Relaxed structures: R-3 Zn2SiO4(21-31) on I-42d SiO2(101)

1 cell of Zn2SiO4(21-31) on 6 of SiO2(101), with [1-10-1] along [10-1]; the film is strained by +3.5% and −2.0% in the plane and −0.9% along its normal. The learned potential PET-MAD placed the film on the substrate, for up to three pairs of terminations. DFT then relaxed up to 6 Å on each side of the interface, with the rest of the substrate held and the rest of the film rigid, and the same atoms of each slab alone.

The slab of I-42d SiO2(101) alone (120 O and 60 Si atoms), relaxed in r2SCAN+rVV10:
180
Lattice="0 8.7825 0 -14.6569 0 0 0 0 33.6" pbc="T T F"
O -11.681 2.514 6.672
O -6.796 2.514 6.672
O -1.91 2.514 6.672
Si -12.254 2.222 8.064
Si -7.369 2.222 8.064
Si -2.483 2.222 8.064
O -13.494 1.141 8.241
O -8.608 1.141 8.241
O -3.722 1.141 8.241
O -11.11 5.538 8.273
O -6.225 5.538 8.273
O -1.339 5.538 8.273
Si -10.04 6.591 8.726
Si -5.154 6.591 8.726
Si -0.268 6.591 8.726
O -12.915 3.575 8.849
O -8.03 3.575 8.849
O -3.144 3.575 8.849
O -10.406 8.094 8.761
O -5.521 8.094 8.761
O -0.635 8.094 8.761
O -13.48 6.148 9.098
O -8.594 6.148 9.098
O -3.708 6.148 9.098
Si -9.822 0.843 9.22
Si -4.936 0.843 9.22
Si -0.05 0.843 9.22
O -11.121 1.757 9.21
O -6.236 1.757 9.21
O -1.35 1.757 9.21
Si -12.329 4.968 9.239
Si -7.444 4.968 9.239
Si -2.558 4.968 9.239
O -14.155 0.658 10.732
O -9.269 0.658 10.732
O -4.383 0.658 10.732
O -11.702 5.136 10.718
O -6.816 5.136 10.718
O -1.931 5.136 10.718
Si -9.771 0.629 12.265
Si -4.886 0.629 12.265
Si 0 0.629 12.265
O -13.435 3.969 12.335
O -8.55 3.969 12.335
O -3.664 3.969 12.335
Si -12.214 5.02 12.265
Si -7.329 5.02 12.265
Si -2.443 5.02 12.265
O -10.993 8.36 12.335
O -6.107 8.36 12.335
O -1.221 8.36 12.335
O -10.299 2.066 12.773
O -5.413 2.066 12.773
O -0.527 2.066 12.773
O -12.741 6.458 12.773
O -7.856 6.458 12.773
O -2.97 6.458 12.773
O -13.435 0.164 13.211
O -8.55 0.164 13.211
O -3.664 0.164 13.211
O -10.993 4.555 13.211
O -6.107 4.555 13.211
O -1.221 4.555 13.211
Si -9.771 3.504 13.28
Si -4.886 3.504 13.28
Si 0 3.504 13.28
Si -12.214 7.895 13.28
Si -7.329 7.895 13.28
Si -2.443 7.895 13.28
O -14.13 3.425 14.803
O -9.244 3.425 14.803
O -4.359 3.425 14.803
O -11.687 7.816 14.803
O -6.801 7.816 14.803
O -1.916 7.816 14.803
Si -9.771 3.347 16.325
Si -4.886 3.347 16.325
Si 0 3.347 16.325
Si -12.214 7.738 16.325
Si -7.329 7.738 16.325
Si -2.443 7.738 16.325
O -10.993 2.295 16.395
O -6.107 2.295 16.395
O -1.221 2.295 16.395
O -13.435 6.687 16.395
O -8.55 6.687 16.395
O -3.664 6.687 16.395
O -12.741 0.393 16.833
O -7.856 0.393 16.833
O -2.97 0.393 16.833
O -10.299 4.784 16.833
O -5.413 4.784 16.833
O -0.527 4.784 16.833
Si -12.214 1.831 17.34
Si -7.329 1.831 17.34
Si -2.443 1.831 17.34
O -13.435 2.882 17.271
O -8.55 2.882 17.271
O -3.664 2.882 17.271
Si -9.771 6.222 17.34
Si -4.886 6.222 17.34
Si 0 6.222 17.34
O -10.993 7.273 17.271
O -6.107 7.273 17.271
O -1.221 7.273 17.271
O -11.687 1.752 18.863
O -6.801 1.752 18.863
O -1.916 1.752 18.863
O -14.13 6.143 18.863
O -9.244 6.143 18.863
O -4.359 6.143 18.863
Si -12.214 1.673 20.385
Si -7.329 1.673 20.385
Si -2.443 1.673 20.385
Si -9.771 6.065 20.385
Si -4.886 6.065 20.385
Si 0 6.065 20.385
O -13.435 0.622 20.454
O -8.55 0.622 20.454
O -3.664 0.622 20.454
O -10.993 5.013 20.454
O -6.107 5.013 20.454
O -1.221 5.013 20.454
O -12.741 3.111 20.893
O -7.856 3.111 20.893
O -2.97 3.111 20.893
O -10.299 7.502 20.893
O -5.413 7.502 20.893
O -0.527 7.502 20.893
O -10.986 1.165 21.341
O -6.101 1.166 21.341
O -1.215 1.166 21.342
O -13.44 5.621 21.302
O -8.556 5.62 21.303
O -3.67 5.619 21.304
Si -14.625 0.133 21.418
Si -9.738 0.132 21.419
Si -4.853 0.133 21.418
Si -12.235 4.565 21.392
Si -7.349 4.565 21.392
Si -2.463 4.565 21.392
O -13.931 8.657 22.858
O -9.04 8.656 22.858
O -4.156 8.66 22.857
O -11.906 4.648 22.967
O -7.015 4.651 22.966
O -2.123 4.654 22.964
O -10.31 2.387 23.928
O -5.436 2.386 23.93
O -0.535 2.391 23.934
Si -13.29 8.303 24.302
Si -8.404 8.301 24.305
Si -3.515 8.306 24.302
Si -12.435 5.158 24.419
Si -7.55 5.155 24.418
Si -2.662 5.16 24.413
O -12.877 6.728 24.419
O -7.995 6.725 24.422
O -3.1 6.731 24.417
O -12.019 0.458 24.646
O -7.133 0.453 24.659
O -2.247 0.465 24.651
Si -10.641 1.191 25.044
Si -5.755 1.19 25.049
Si -0.868 1.195 25.048
O -13.595 4.207 25.012
O -8.709 4.197 25.002
O -3.827 4.204 24.986
Si -10.164 3.529 25.139
Si -5.278 3.529 25.137
Si -0.391 3.533 25.145
O -11.142 4.811 25.329
O -6.261 4.807 25.334
O -1.377 4.81 25.334
O -14.461 8.776 25.323
O -9.578 8.773 25.321
O -4.688 8.773 25.321
O -10.526 2.337 26.25
O -5.629 2.337 26.253
O -0.751 2.34 26.256

The strained slab of R-3 Zn2SiO4(21-31) alone (120 O, 30 Si and 60 Zn atoms), relaxed in r2SCAN+rVV10:
210
Lattice="0 8.7825 0 -14.6569 0 0 0 0 33.6" pbc="T T F"
O -11.808 6.999 7.044
O -5.251 8.14 7.132
O -1.804 1.249 7.317
Zn -3.356 0.181 7.405
O -12.324 4.401 7.374
O -7.154 1.245 7.54
O -6.748 4.966 7.536
Zn -5.541 6.346 7.522
Zn -10.124 6.965 7.547
Zn -12.963 2.731 7.778
O -11.969 1.173 7.852
O -2.293 7.223 7.852
Si -12.418 5.844 8.017
Zn -0.452 7.73 8.079
Si -5.96 0.427 8.213
Zn -8.504 2.2 8.288
O -13.954 6.263 8.427
O -8.587 6.652 8.396
O -0.088 3.065 8.513
O -4.607 1.233 8.609
Si -1.084 1.766 8.662
O -8.984 3.98 8.691
Si -7.849 5.178 8.666
O -4.335 6.038 9.021
O -0.135 0.485 9.11
O -9.68 0.883 9.18
Si -11.316 1.126 9.309
Si -2.85 6.627 9.271
Zn -0.141 4.798 9.413
O -11.426 5.818 9.396
O -6.578 8.445 9.566
Zn -8.483 8.189 9.697
O -2.13 2.143 9.864
Zn -10.516 4.171 9.947
O -1.933 5.413 9.875
O -11.636 2.599 10.014
Zn -3.576 0.917 10.213
O -7.215 5.262 10.169
O -2.842 7.876 10.336
O -11.949 8.776 10.308
Zn -5.338 5.511 10.569
Zn -13.837 0.07 10.741
Zn -2.574 3.798 10.768
Zn -11.236 7.073 10.895
O -13.831 4.779 11.145
O -4.449 3.933 11.266
O -9.347 7.421 11.253
Zn -12.947 3.061 11.385
O -4.944 1.325 11.522
Zn -6.092 8.571 11.488
O -14.611 7.282 11.608
O -14.277 1.697 11.705
O -9.752 4.052 11.809
Zn -7.902 4.664 11.879
O -5.199 6.915 11.897
Zn -1.799 7.727 11.982
Si -5.125 2.792 12.205
Si -13.783 6.007 12.229
O -6.702 3.162 12.449
O -1.602 3.396 12.417
O -12.244 6.487 12.457
O -7.63 0.075 12.704
Si -8.689 7.606 12.74
O -1.885 0.744 12.784
Si -0.826 1.994 12.75
O -11.927 3.113 13.034
O -2.812 6.436 13.043
O -7.911 6.206 13.073
Si -10.392 3.598 13.255
Si -4.392 6.796 13.302
Zn -7.687 1.869 13.531
O -4.325 2.637 13.609
Zn -1.626 4.943 13.609
O -14.441 5.573 13.667
O -9.861 7.926 13.822
O -9.532 2.36 13.91
Zn -3.373 0.982 14.033
Zn -11.232 6.581 14.124
O -4.573 8.235 14.062
O -0.131 2.173 14.219
O -5.056 5.622 14.216
O -10.352 4.85 14.307
Zn -12.924 2.537 14.588
Zn -6.928 5.789 14.703
Zn -10.181 0.778 14.842
Zn -4.184 4.03 14.957
O -6.754 1.716 15.237
O -12.053 0.945 15.329
O -2.32 4.393 15.325
Zn -5.873 8.767 15.42
Zn -13.732 5.585 15.513
O -12.533 7.115 15.481
O -7.574 4.208 15.637
O -7.245 7.423 15.724
O -2.665 0.992 15.878
Zn -0.823 1.624 15.935
O -12.781 3.931 15.936
Zn -9.42 4.696 16.014
Si -12.715 8.553 16.243
Si -6.714 2.967 16.29
O -14.295 0.128 16.503
O -9.195 0.363 16.471
O -5.181 3.453 16.511
Si -1.625 4.573 16.794
O -0.566 5.824 16.758
O -9.478 6.493 16.838
Si -8.419 7.744 16.804
O -4.863 0.079 17.088
O -0.847 3.173 17.127
O -10.405 3.403 17.097
Si -3.329 0.565 17.308
Si -11.985 3.762 17.356
Zn -0.623 7.619 17.585
Zn -9.219 1.91 17.662
O -7.377 2.54 17.721
O -11.919 8.386 17.662
O -2.797 4.893 17.875
O -2.469 8.109 17.964
O -12.166 5.202 18.116
Zn -10.966 6.731 18.087
Zn -4.168 3.548 18.177
O -12.649 2.588 18.27
O -7.724 7.922 18.273
O -3.288 1.817 18.361
Zn -5.86 8.286 18.641
Zn -14.521 2.755 18.756
Zn -3.118 6.527 18.895
Zn -11.778 0.997 19.011
O -14.347 7.465 19.291
O -9.913 1.36 19.378
O -4.989 6.694 19.383
O -5.469 4.081 19.534
Zn -13.467 5.734 19.474
Zn -6.669 2.552 19.567
O -0.511 1.174 19.69
O -0.181 4.389 19.778
O -10.258 6.741 19.932
O -5.718 0.897 19.989
Zn -8.417 7.373 19.989
Zn -2.356 1.662 20.067
Si -5.652 5.52 20.296
Si -14.308 8.717 20.344
O -2.132 6.112 20.524
O -12.774 0.42 20.564
O -7.232 5.877 20.556
Si -9.218 1.54 20.848
O -8.159 2.791 20.811
O -2.415 3.46 20.891
Si -1.355 4.71 20.858
O -12.456 5.829 21.142
O -8.441 0.139 21.18
O -3.341 0.369 21.151
Si -4.922 0.729 21.409
Si -10.922 6.314 21.362
Zn -8.246 4.587 21.619
O -4.839 5.395 21.698
Zn -2.142 7.654 21.722
O -0.29 8.261 21.789
O -10.422 1.838 21.894
O -10.093 5.038 21.984
O -5.101 2.197 22.089
Zn -3.95 3.733 22.119
Zn -11.759 0.479 22.216
O -0.697 4.889 22.344
O -5.601 8.365 22.332
O -10.872 7.542 22.447
Zn -13.468 5.252 22.709
Zn -7.476 8.514 22.83
Zn -10.864 3.467 22.854
Zn -4.7 6.794 23.03
O -12.75 3.55 23.291
O -7.199 4.442 23.261
Zn -6.471 2.616 23.393
O -2.829 7.061 23.432
O -13.07 0.944 23.58
O -7.912 1.382 23.744
O -8.113 6.899 23.727
Zn -14.187 8.152 23.658
Zn -1.567 4.131 23.906
O -3.472 3.863 24.036
O -13.276 6.503 24.209
Zn -9.905 7.522 24.174
Si -13.387 2.416 24.287
Si -7.192 5.688 24.33
O -0.365 2.659 24.418
O -9.902 3.053 24.48
O -5.711 6.283 24.581
Si -8.964 1.768 24.937
Si -2.191 7.141 24.935
O -1.059 8.341 24.914
O -5.445 2.301 25.002
O -9.964 0.473 25.083
O -1.46 5.664 25.199
O -10.748 6.074 25.188
Zn -1.544 1.344 25.312
Si -4.09 3.104 25.393
Zn -9.596 4.597 25.504
Si -12.287 6.49 25.595
O -12.725 2.368 25.74
O -7.748 5.089 25.748
Zn -11.738 0.807 25.837
Zn -14.567 5.349 26.029
O -2.899 2.289 26.067
Zn -4.493 5.96 26.068
O -3.292 7.344 26.067
Zn -6.695 3.337 26.214
O -12.394 7.928 26.243
O -8.252 2.277 26.288
O -4.796 4.175 26.476
O -12.892 5.333 26.564

The interface (240 O, 90 Si and 60 Zn atoms), relaxed in r2SCAN+rVV10:
390
Lattice="0 8.7825 0 -14.6569 0 0 0 0 56" pbc="T T F"
O -11.186 1.871 7.49
O -6.301 1.871 7.49
O -1.415 1.871 7.49
O -13.116 0.352 8.796
O -8.231 0.352 8.796
O -3.345 0.352 8.796
Si -11.742 1.295 8.781
Si -6.856 1.295 8.781
Si -1.971 1.295 8.781
O -10.787 0.234 9.667
O -5.902 0.234 9.667
O -1.016 0.234 9.667
Si -14.155 8.669 9.863
Si -9.269 8.669 9.863
Si -4.384 8.669 9.863
O -12.073 2.355 10.044
O -7.187 2.355 10.044
O -2.302 2.355 10.044
O -14.098 7.13 10.379
O -9.212 7.13 10.379
O -4.326 7.13 10.379
O -13.737 0.89 11.471
O -8.851 0.89 11.471
O -3.965 0.89 11.471
Si -12.432 2.09 11.549
Si -7.546 2.09 11.549
Si -2.661 2.09 11.549
O -11.154 5.454 11.557
O -6.268 5.454 11.557
O -1.383 5.454 11.557
Si -9.93 6.505 11.709
Si -5.045 6.505 11.709
Si -0.159 6.505 11.709
O -12.874 3.451 12.277
O -7.988 3.451 12.277
O -3.102 3.451 12.277
O -11.267 1.501 12.501
O -6.382 1.501 12.501
O -1.496 1.501 12.501
O -10.52 7.806 12.491
O -5.635 7.806 12.491
O -0.749 7.806 12.491
Si -12.312 4.955 12.595
Si -7.426 4.955 12.595
Si -2.541 4.955 12.595
O -13.614 5.884 12.568
O -8.729 5.884 12.568
O -3.843 5.884 12.568
Si -10.017 0.529 12.681
Si -5.131 0.529 12.681
Si -0.246 0.529 12.681
O -14.13 0.708 14.076
O -9.244 0.708 14.076
O -4.359 0.708 14.076
O -11.687 5.099 14.076
O -6.801 5.099 14.076
O -1.916 5.099 14.076
Si -9.771 0.629 15.598
Si -4.886 0.629 15.598
Si 0 0.629 15.598
Si -12.214 5.02 15.598
Si -7.329 5.02 15.598
Si -2.443 5.02 15.598
O -13.435 3.969 15.668
O -8.55 3.969 15.668
O -3.664 3.969 15.668
O -10.993 8.36 15.668
O -6.107 8.36 15.668
O -1.221 8.36 15.668
O -10.299 2.066 16.106
O -5.413 2.066 16.106
O -0.527 2.066 16.106
O -12.741 6.458 16.106
O -7.856 6.458 16.106
O -2.97 6.458 16.106
O -13.435 0.164 16.544
O -8.55 0.164 16.544
O -3.664 0.164 16.544
O -10.993 4.555 16.544
O -6.107 4.555 16.544
O -1.221 4.555 16.544
Si -9.771 3.504 16.613
Si -4.886 3.504 16.613
Si 0 3.504 16.613
Si -12.214 7.895 16.613
Si -7.329 7.895 16.613
Si -2.443 7.895 16.613
O -14.13 3.425 18.136
O -9.244 3.425 18.136
O -4.359 3.425 18.136
O -11.687 7.816 18.136
O -6.801 7.816 18.136
O -1.916 7.816 18.136
O -10.993 2.295 19.728
O -6.107 2.295 19.728
O -1.221 2.295 19.728
Si -9.771 3.347 19.658
Si -4.886 3.347 19.658
Si 0 3.347 19.658
O -13.435 6.687 19.728
O -8.55 6.687 19.728
O -3.664 6.687 19.728
Si -12.214 7.738 19.658
Si -7.329 7.738 19.658
Si -2.443 7.738 19.658
O -12.741 0.393 20.166
O -7.856 0.393 20.166
O -2.97 0.393 20.166
O -10.299 4.784 20.166
O -5.413 4.784 20.166
O -0.527 4.784 20.166
O -13.435 2.882 20.604
O -8.55 2.882 20.604
O -3.664 2.882 20.604
O -10.993 7.273 20.604
O -6.107 7.273 20.604
O -1.221 7.273 20.604
Si -12.214 1.831 20.673
Si -7.329 1.831 20.673
Si -2.443 1.831 20.673
Si -9.771 6.222 20.673
Si -4.886 6.222 20.673
Si 0 6.222 20.673
O -11.687 1.752 22.196
O -6.801 1.752 22.196
O -1.916 1.752 22.196
O -14.13 6.143 22.196
O -9.244 6.143 22.196
O -4.359 6.143 22.196
O -8.937 1.035 23.42
O -4.051 0.936 23.527
O -13.799 0.998 23.492
Si -2.626 1.701 23.635
Si -12.336 1.687 23.667
Si -7.479 1.697 23.655
Si -4.577 6.017 23.784
Si -14.367 6.052 23.796
Si -9.388 6.066 23.829
O -2.827 3.2 24.179
O -5.567 4.812 24.208
O -0.743 4.872 24.229
O -12.455 3.165 24.307
O -10.49 4.953 24.252
O -5.188 7.401 24.303
O -0.253 7.478 24.298
O -7.581 3.127 24.394
O -9.792 7.51 24.41
O -12.951 5.751 24.491
O -3.147 5.791 24.476
Si -5.034 0.183 24.572
Si -9.807 0.325 24.598
Si -0.134 0.275 24.554
O -11.355 0.773 24.556
O -6.515 0.78 24.552
O -1.63 0.869 24.572
O -8.001 5.667 24.576
Si -2.204 4.539 24.844
Si -11.926 4.579 24.9
Si -6.959 4.5 24.972
O -9.06 0.843 25.93
O -4.41 0.398 26.045
O -14.167 0.623 25.98
O -2.228 4.336 26.44
O -11.877 4.482 26.523
O -6.638 4.366 26.595
O -10.889 2.142 27.102
Si -9.396 1.569 27.346
Si -4.753 1.172 27.395
Si -14.488 1.344 27.37
O -6.216 1.856 27.358
O -1.231 2.145 27.404
O -13.397 2.56 27.608
Si -11.934 3.258 27.581
O -3.75 2.426 27.672
O -8.545 2.994 27.651
Si -6.947 3.228 27.733
Si -2.34 3.283 27.666
O -14.246 0.249 28.507
O -9.088 0.588 28.519
O -4.648 0.166 28.655
O -2.4 4.108 29.037
O -11.603 3.714 29.119
O -7.042 6.929 29.185
Zn -5.195 7.178 29.19
O -1.558 6.598 29.316
O -6.664 3.615 29.372
Zn -10.262 8.297 29.483
O -11.477 1.157 29.721
Zn -13.358 1.5 29.684
O -11.229 6.754 29.736
Zn -3.681 1.343 29.827
Zn -8.59 4.377 29.847
O -1.939 0.94 29.934
Zn -0.141 7.646 29.897
Si -2.464 5.484 29.976
O -4.045 5.978 30.149
Si -11.131 2.638 30.289
O -0.001 2.857 30.388
O -9.559 2.92 30.547
Si -7.646 7.184 30.659
O -4.45 2.736 30.817
Si -5.992 3.198 30.945
O -13.605 6.266 30.902
O -8.753 8.333 30.949
Si -0.924 1.623 30.952
O -8.416 5.774 31.038
Si -12.007 6.598 31.128
O -14.45 0.425 31.19
Zn -14.616 4.615 31.324
Zn -8.664 1.397 31.39
O -6.801 1.925 31.548
O -1.921 5.034 31.465
O -12.033 2.606 31.64
O -6.342 7.499 31.647
Zn -4.967 6.122 31.926
O -6.064 4.456 31.972
O -11.778 7.981 32.021
O -11.324 5.42 32.073
Zn -12.776 0.818 32.159
O -1.659 2.046 32.325
Zn -3.537 2.296 32.548
Zn -9.491 5.486 32.642
Zn -6.185 0.366 32.685
Zn -12.178 3.978 33.007
O -9.569 1.415 33.139
O -4.305 0.607 33.186
O -14.064 4.144 33.199
Zn -2.492 5.265 33.319
O -3.762 6.786 33.333
Zn -10.415 8.439 33.31
O -8.744 3.913 33.544
O -9.08 7.093 33.65
O -13.679 0.758 33.842
O -3.63 3.71 33.808
Zn -6.886 4.398 33.844
Zn -0.862 1.314 33.902
Si -3.612 8.229 34.124
Si -9.609 2.667 34.186
O -7.129 0.064 34.372
O -11.144 3.154 34.412
O -2.029 8.612 34.404
Si -0.043 4.274 34.695
O -1.101 5.525 34.659
O -6.846 6.194 34.739
Si -7.906 7.445 34.705
O -0.82 2.874 35.028
O -5.919 3.104 34.998
O -11.461 8.563 34.989
Si -12.996 0.266 35.21
Si -4.339 3.463 35.257
Zn -1.044 7.32 35.486
Zn -7.106 1.611 35.563
O -8.947 2.241 35.622
O -4.406 8.088 35.563
O -13.527 4.594 35.777
O -13.856 7.81 35.865
O -4.158 4.903 36.017
Zn -5.358 6.432 35.988
Zn -12.156 3.249 36.078
O -3.676 2.289 36.171
O -8.6 7.623 36.174
O -13.036 1.518 36.262
Zn -10.464 7.987 36.542
Zn -1.804 2.456 36.657
Zn -13.207 6.228 36.797
Zn -4.547 0.698 36.912
O -1.977 7.166 37.192
O -6.412 1.061 37.279
O -11.335 6.395 37.284
O -10.855 3.782 37.435
Zn -2.858 5.434 37.375
Zn -9.656 2.253 37.468
O -1.157 0.875 37.591
O -1.486 4.09 37.679
O -6.066 6.442 37.833
O -10.607 0.598 37.89
Zn -7.908 7.074 37.89
Zn -13.968 1.363 37.968
Si -10.673 5.221 38.197
Si -2.017 8.418 38.245
O -14.193 5.813 38.425
O -3.55 0.121 38.465
O -9.093 5.578 38.457
Si -7.106 1.24 38.749
O -8.165 2.492 38.712
O -13.91 3.161 38.792
Si -0.312 4.411 38.759
O -3.868 5.529 39.043
O -12.983 0.07 39.052
O -7.884 8.623 39.081
Si -11.403 0.43 39.31
Si -5.402 6.015 39.263
Zn -8.108 4.286 39.54
O -11.47 5.054 39.617
Zn -14.169 7.36 39.617
O -1.354 7.99 39.676
O -5.934 1.56 39.83
O -6.263 4.777 39.919
Zn -12.422 3.399 40.042
Zn -4.563 0.216 40.132
O -11.222 1.87 40.07
O -1.007 4.59 40.228
O -10.739 8.039 40.225
O -5.443 7.267 40.315
Zn -2.871 4.954 40.596
Zn -8.867 8.206 40.711
Zn -5.613 3.195 40.85
Zn -11.61 6.447 40.966
O -9.041 4.133 41.246
O -3.742 3.362 41.338
O -13.475 6.81 41.333
Zn -9.922 2.401 41.429
O -3.262 0.749 41.489
Zn -2.063 8.002 41.521
O -8.22 6.625 41.645
O -8.55 1.057 41.732
O -13.13 3.409 41.886
Zn -0.315 4.041 41.944
O -3.014 6.348 41.944
Zn -6.375 7.112 42.022
Si -3.079 2.187 42.251
Si -9.08 5.384 42.299
O -1.5 2.545 42.511
O -6.599 2.78 42.479
O -10.614 5.87 42.519
O -6.316 0.128 42.846
Si -7.376 1.378 42.812
Si -14.17 6.99 42.803
O -0.572 8.241 42.766
O -10.932 2.496 43.096
O -0.29 5.59 43.135
O -5.39 5.82 43.105
Si -12.466 2.982 43.317
Si -3.81 6.179 43.364
Zn -0.485 1.255 43.574
O -3.893 2.063 43.652
Zn -6.59 4.322 43.677
O -8.441 4.928 43.743
O -12.966 7.288 43.848
O -13.295 1.705 43.938
O -3.63 7.647 44.043
Zn -4.781 0.401 44.074
Zn -11.629 5.93 44.17
O -8.034 1.557 44.299
O -3.13 5.033 44.287
O -12.516 4.209 44.402
Zn -9.921 1.919 44.663
Zn -12.524 0.135 44.809
Zn -1.255 5.182 44.785
Zn -4.032 3.461 44.985
O -10.638 0.218 45.245
O -1.532 1.11 45.216
Zn -2.26 8.066 45.347
O -5.902 3.729 45.387
O -10.318 6.394 45.535
Zn -9.202 4.819 45.612
O -0.618 3.567 45.682
O -0.819 6.832 45.699
Zn -7.165 0.799 45.86
O -5.26 0.531 45.991
Zn -13.483 4.19 46.129
O -10.112 3.171 46.164
Si -10.001 7.866 46.242
Si -1.54 2.356 46.285
O -8.366 8.11 46.372
O -13.486 8.503 46.435
O -3.02 2.95 46.535
Si -6.54 3.809 46.89
O -7.672 5.009 46.869
Si -14.424 7.218 46.892
O -13.424 5.923 47.037
O -3.286 7.751 46.957
O -12.64 2.742 47.143
O -7.272 2.331 47.154
Zn -7.187 6.794 47.267
Si -4.641 8.555 47.347
Zn -13.792 1.265 47.459
Si -11.101 3.157 47.55
O -0.983 1.757 47.703
O -10.663 7.818 47.694
Zn -11.65 6.257 47.792
Zn -8.821 2.017 47.984
Zn -4.238 2.628 48.023
O -5.439 4.011 48.022
O -5.833 7.739 48.021
Zn -2.036 0.004 48.169
O -10.994 4.596 48.197
O -0.48 7.727 48.243
O -3.935 0.843 48.431
O -10.496 2.001 48.519
